Relaxed surfaces of Sr4BaO5 (I4/m)

Miller indices refer to the conventional cell with roughly a = 8.2 Å, c = 5.2 Å. A slab's termination, or an adsorbate's site, needn't be the most stable one. Unless it was free, the lattice is the bulk crystal's, which may come from another functional.

A (001) slab (4 Ba, 20 O and 16 Sr atoms), relaxed in r2SCAN+rVV10:
40
Lattice="8.252 0 0 0 8.252 0 0 0 23.638" pbc="T T F"
Ba 0 0 7.744
O 5.698 0.86 8.028
Sr 3.316 1.651 7.975
O 0.86 2.554 8.028
Sr 6.601 3.316 7.975
O 4.126 4.126 7.983
Sr 1.651 4.936 7.975
O 7.392 5.698 8.028
Sr 4.936 6.601 7.975
O 2.554 7.392 8.028
O 0 0 10.358
Sr 5.774 0.815 10.501
O 3.265 1.579 10.488
Sr 0.815 2.478 10.501
O 6.673 3.265 10.488
O 1.579 4.987 10.488
Sr 7.437 5.774 10.501
O 4.987 6.673 10.488
Sr 2.478 7.437 10.501
Ba 4.126 4.126 10.574
Ba 0 0 13.064
Sr 3.311 1.648 13.137
Sr 6.604 3.311 13.137
Sr 1.648 4.941 13.137
Sr 4.941 6.604 13.137
O 5.705 0.861 13.15
O 0.861 2.547 13.15
O 7.391 5.705 13.15
O 2.547 7.391 13.15
O 4.126 4.126 13.28
O 3.266 1.572 15.61
O 6.68 3.266 15.61
O 1.572 4.986 15.61
O 4.986 6.68 15.61
O 0 0 15.655
Sr 5.777 0.81 15.663
Sr 0.81 2.475 15.663
Sr 7.442 5.777 15.663
Sr 2.475 7.442 15.663
Ba 4.126 4.126 15.894

A (310) slab (4 Ba, 20 O and 16 Sr atoms), relaxed in r2SCAN+rVV10:
40
Lattice="5.2253 0 0 2.6127 13.0476 0 0 0 23.8292" pbc="T T F"
Ba 2.613 5.217 7.827
Sr 5.225 7.899 8.042
O 0 -0.001 8.053
Sr 5.225 2.563 8.096
O 5.225 5.199 8.107
O 2.613 7.925 8.086
Sr 2.613 10.45 8.077
Sr 5.225 13.036 8.052
O 2.613 2.518 8.152
O 5.225 10.453 8.152
O 5.225 7.831 10.45
Sr 2.613 2.653 10.627
O 5.225 2.7 10.575
O 2.613 5.23 10.6
Sr 5.225 5.217 10.579
Sr 2.613 7.804 10.559
O 2.613 10.336 10.597
Sr 5.225 10.429 10.616
O 5.225 13.039 10.574
Ba 5.225 0.005 10.675
O 2.613 2.599 13.229
Sr 5.225 2.611 13.25
Sr 2.613 5.176 13.202
Ba 5.225 7.823 13.154
Sr 2.613 10.447 13.213
O 5.225 10.54 13.232
Sr 2.613 0.025 13.27
O 5.225 5.128 13.254
O 2.613 7.838 13.255
O 2.613 13.045 13.379
O 5.225 2.629 15.722
O 2.613 5.311 15.677
Sr 5.225 5.265 15.733
O 2.613 10.423 15.677
O 5.225 12.952 15.743
Sr 2.613 7.841 15.777
O 5.225 7.829 15.776
Sr 5.225 10.426 15.752
Sr 2.613 12.978 15.787
Ba 2.613 2.612 16.002

A (110) slab (3 Ba, 15 O and 12 Sr atoms), relaxed in r2SCAN+rVV10 with the first 14 atoms held:
30
Lattice="5.2253 0 0 2.6127 5.8351 0 0 0 32.1277" pbc="T T F"
O 5.225 3.404 12.538
Sr 2.613 3.483 12.558
O 0 0 13.735
Ba 2.613 0 13.735
O 2.613 2.431 14.932
Sr 5.225 2.352 14.913
Sr 2.613 4.658 16.087
O 5.225 4.638 16.166
O 5.225 1.197 17.139
Sr 2.613 1.178 17.218
O 2.613 3.404 18.373
Sr 5.225 3.483 18.393
Ba 0 0 19.57
O 2.613 0 19.57
Ba 5.225 0.165 7.832
O 2.613 0.187 8.132
Sr 2.613 2.303 9.204
O 5.225 2.257 9.181
Sr 5.225 4.621 10.125
O 2.613 4.676 10.17
Sr 5.225 1.142 11.409
O 2.613 1.228 11.359
Sr 2.613 2.368 20.706
O 5.225 2.414 20.747
O 2.613 4.599 22.126
Sr 5.225 4.685 22.077
Sr 5.225 1.208 22.939
O 2.613 1.252 22.895
Sr 2.613 3.257 24.148
O 5.225 3.271 24.059

A (110) slab (6 Ba, 30 O and 24 Sr atoms), relaxed in r2SCAN+rVV10:
60
Lattice="5.2253 0 0 0 11.6702 0 0 0 33.3052" pbc="T T F"
Ba 0 0.3 7.81
O 2.613 0.328 8.121
Sr 0 8.294 9.134
O 0 2.375 9.213
Sr 2.613 2.439 9.234
O 2.613 8.308 9.217
O 0 10.511 10.122
Sr 2.613 10.548 10.101
Sr 0 4.568 10.362
O 2.613 4.597 10.465
O 0 7.036 11.158
Sr 2.613 6.994 11.227
Sr 0 1.146 11.417
O 2.613 1.243 11.374
O 0 3.413 12.546
O 2.613 9.239 12.541
Sr 0 9.326 12.528
Sr 2.613 3.49 12.645
Ba 0 5.88 13.71
O 0 11.631 13.713
Ba 2.613 11.643 13.73
O 2.613 5.823 13.805
Sr 0 2.351 14.933
Sr 2.613 8.184 14.888
O 0 8.278 14.896
O 2.613 2.411 14.961
O 0 4.647 16.144
Sr 2.613 4.673 16.093
Sr 0 10.483 16.091
O 2.613 10.461 16.166
O 2.613 7.044 17.14
O 0 1.188 17.161
Sr 2.613 1.162 17.212
Sr 0 7.022 17.215
O 2.613 3.424 18.344
Sr 0 3.484 18.373
O 0 9.228 18.41
Sr 2.613 9.321 18.417
O 2.613 0.012 19.501
O 0 5.874 19.592
Ba 2.613 5.862 19.576
Ba 0 11.626 19.595
Sr 2.613 2.345 20.661
O 0 2.422 20.759
Sr 0 8.179 20.777
O 2.613 8.266 20.764
O 2.613 4.592 21.931
Sr 0 4.689 21.888
O 0 10.469 22.147
Sr 2.613 10.511 22.078
O 2.613 1.238 22.841
Sr 0 1.267 22.943
O 0 6.994 23.183
Sr 2.613 6.957 23.204
Sr 2.613 3.396 24.072
O 0 3.46 24.092
O 2.613 9.198 24.088
Sr 0 9.211 24.171
O 2.613 5.507 25.184
Ba 0 5.535 25.495

A (001) slab (6 Ba, 30 O and 24 Sr atoms), relaxed in r2SCAN+rVV10 with the first 20 atoms held:
60
Lattice="8.252 0 0 0 8.252 0 0 0 28.8634" pbc="T T F"
Ba 0 0 13.125
O 5.686 0.872 13.125
Sr 3.296 1.63 13.125
O 0.872 2.566 13.125
Sr 6.622 3.296 13.125
O 4.126 4.126 13.125
Sr 1.63 4.956 13.125
O 7.38 5.686 13.125
Sr 4.956 6.622 13.125
O 2.566 7.38 13.125
O 0 0 15.738
Sr 5.756 0.83 15.738
O 3.254 1.56 15.738
Sr 0.83 2.496 15.738
O 6.692 3.254 15.738
Ba 4.126 4.126 15.738
O 1.56 4.998 15.738
Sr 7.422 5.756 15.738
O 4.998 6.692 15.738
Sr 2.496 7.422 15.738
Ba 0 0 7.762
O 4.126 4.126 7.927
O 5.699 0.861 8.029
Sr 3.316 1.648 7.97
O 0.861 2.553 8.029
Sr 6.604 3.316 7.97
Sr 1.648 4.936 7.97
O 7.391 5.699 8.029
Sr 4.936 6.604 7.97
O 2.553 7.391 8.029
O 0 0 10.398
Sr 5.775 0.819 10.505
O 3.262 1.572 10.498
Sr 0.819 2.477 10.505
O 6.68 3.262 10.498
Ba 4.126 4.126 10.529
O 1.572 4.99 10.498
Sr 7.433 5.775 10.505
O 4.99 6.68 10.498
Sr 2.477 7.433 10.505
Ba 0 0 18.334
O 5.698 0.864 18.365
Sr 3.307 1.649 18.358
O 0.864 2.554 18.365
Sr 6.603 3.307 18.358
Sr 1.649 4.945 18.358
O 7.388 5.698 18.365
Sr 4.945 6.603 18.358
O 2.554 7.388 18.365
O 4.126 4.126 18.465
O 3.265 1.573 20.835
O 6.679 3.265 20.835
O 1.573 4.987 20.835
O 4.987 6.679 20.835
O 0 0 20.937
Sr 5.774 0.81 20.893
Sr 0.81 2.478 20.893
Sr 7.442 5.774 20.893
Sr 2.478 7.442 20.893
Ba 4.126 4.126 21.101

A (310) slab (6 Ba, 30 O and 24 Sr atoms), relaxed in r2SCAN+rVV10 with the first 20 atoms held:
60
Lattice="5.2253 0 0 2.6127 13.0476 0 0 0 29.0483" pbc="T T F"
O 2.613 2.593 13.119
Sr 5.225 2.611 13.199
O 5.225 5.119 13.236
Sr 2.613 5.198 13.218
O 2.613 7.829 13.219
Ba 5.225 7.829 13.219
Sr 2.613 10.459 13.221
O 5.225 10.538 13.203
Sr 5.225 13.046 13.24
O 5.225 0.016 13.32
O 2.613 10.422 15.729
Ba 2.613 2.61 15.829
O 5.225 2.61 15.829
Sr 5.225 5.24 15.83
O 2.613 5.319 15.813
Sr 2.613 7.827 15.85
Sr 5.225 10.44 15.808
O 5.225 12.947 15.845
Sr 2.613 13.027 15.827
O 5.225 7.845 15.929
Ba 2.613 5.225 7.834
O 2.613 13.046 8.018
Sr 5.225 13.03 8.031
O 2.613 2.517 8.116
Sr 5.225 2.568 8.074
O 5.225 5.212 8.112
O 2.613 7.922 8.099
Sr 5.225 7.893 8.069
Sr 2.613 10.441 8.075
O 5.225 10.446 8.148
O 5.225 7.831 10.499
Ba 0 0.002 10.639
Sr 2.613 2.658 10.597
O 5.225 2.702 10.565
O 2.613 5.234 10.626
Sr 5.225 5.225 10.593
Sr 2.613 7.807 10.586
O 2.613 10.34 10.606
Sr 5.225 10.421 10.619
O 5.225 13.03 10.573
Sr 2.613 0.017 18.43
O 5.225 0.098 18.442
O 5.225 5.205 18.423
Ba 2.613 10.436 18.409
O 2.613 2.607 18.549
Sr 5.225 2.631 18.462
Sr 2.613 5.213 18.455
O 2.613 7.736 18.483
Sr 5.225 7.78 18.451
O 5.225 10.456 18.475
O 5.225 2.516 20.949
O 2.613 5.226 20.936
O 5.225 7.921 20.932
O 5.225 13.04 20.9
Sr 2.613 2.545 20.979
Sr 2.613 7.87 20.974
O 2.613 10.44 21.03
Sr 5.225 10.456 21.018
Sr 2.613 13.045 20.973
Ba 5.225 5.213 21.214
